Relaxed surfaces of Ru2TaWO8 (Imm2)

Miller indices refer to the conventional cell with roughly a = 6.8 Å, b = 6.8 Å, c = 5.8 Å. A slab's termination, or an adsorbate's site, needn't be the most stable one. Unless it was free, the lattice is the bulk crystal's, which may come from another functional.

A (010) slab (32 O, 8 Ru, 4 Ta and 4 W atoms, net moment 4 μB), relaxed in r2SCAN:
48
Lattice="5.7587 0 0 0 6.7833 0 0 0 27.9613" pbc="T T F"
O 0.017 0 7.278
O 2.759 0 7.603
W 1.234 0 8.581
O 4.378 2.011 8.745
O 4.378 4.772 8.745
Ru 4.352 0 8.8
O 1.298 2.024 8.769
O 1.298 4.759 8.769
Ru 2.896 3.392 8.964
Ta 5.659 3.392 9.203
O 0.07 0 10.163
O 2.802 0 10.165
O 2.895 3.392 10.898
O 5.651 3.392 11.054
Ta 2.754 0 12.071
Ru 5.734 0 12.154
O 1.463 1.403 12.268
O 4.214 1.439 12.263
O 4.214 5.344 12.263
O 1.463 5.38 12.268
Ru 1.465 3.392 12.362
W 4.076 3.392 12.439
O 5.617 3.392 13.635
O 2.87 3.392 13.841
O 5.75 0 14.12
O 2.737 0 14.326
W 1.197 0 15.522
Ru 4.344 0 15.599
O 1.334 1.953 15.698
O 4.342 1.988 15.694
O 1.334 4.831 15.698
O 4.342 4.795 15.694
Ru 2.854 3.392 15.808
Ta 5.633 3.392 15.89
O 2.771 0 16.907
O 0.016 0 17.063
O 2.949 3.392 17.798
O 5.682 3.392 17.796
Ta 2.78 0 18.759
Ru 0.017 0 18.997
O 1.499 1.381 19.216
O 4.177 1.367 19.193
Ru 1.472 3.392 19.161
O 1.499 5.403 19.216
O 4.177 5.416 19.193
W 4.113 3.392 19.38
O 5.639 3.392 20.358
O 2.897 3.392 20.684

A (100) slab (32 O, 8 Ru, 4 Ta and 4 W atoms, net moment 4 μB), relaxed in r2SCAN:
48
Lattice="5.7587 0 0 0 6.7775 0 0 0 27.9306" pbc="T T F"
O 4.247 3.389 7.323
O 1.394 3.389 7.555
Ta 5.587 3.389 8.542
O 5.6 1.263 8.758
O 2.949 1.429 8.825
O 2.949 5.349 8.825
O 5.6 5.515 8.758
Ru 1.516 0 8.913
Ru 2.883 3.389 8.85
W 4.148 0 9.134
O 4.406 3.389 10.174
O 1.391 3.389 10.294
O 1.455 0 10.875
O 4.236 0 10.936
W 1.236 3.389 12.127
O 0.024 1.942 12.248
O 2.763 2.05 12.239
Ru 4.363 3.389 12.15
O 2.763 4.728 12.239
O 0.024 4.836 12.248
Ru 5.745 0 12.327
Ta 2.666 0 12.406
O 4.195 0 13.7
O 1.414 0 13.785
O 4.294 3.389 14.146
O 1.315 3.389 14.231
Ta 5.545 3.389 15.525
Ru 2.865 3.389 15.604
O 5.643 1.339 15.691
O 2.903 1.447 15.682
O 2.903 5.331 15.682
O 5.643 5.438 15.691
Ru 1.483 0 15.781
W 4.115 0 15.804
O 1.357 3.389 16.995
O 4.334 3.389 17.056
O 4.27 0 17.636
O 1.527 0 17.757
W 1.269 3.389 18.797
Ru 4.395 3.389 19.018
Ru 0.003 0 19.08
O 0.07 1.96 19.106
O 0.07 4.817 19.106
O 2.721 2.126 19.172
O 2.721 4.651 19.172
Ta 2.708 0 19.389
O 4.273 0 20.376
O 1.368 0 20.608
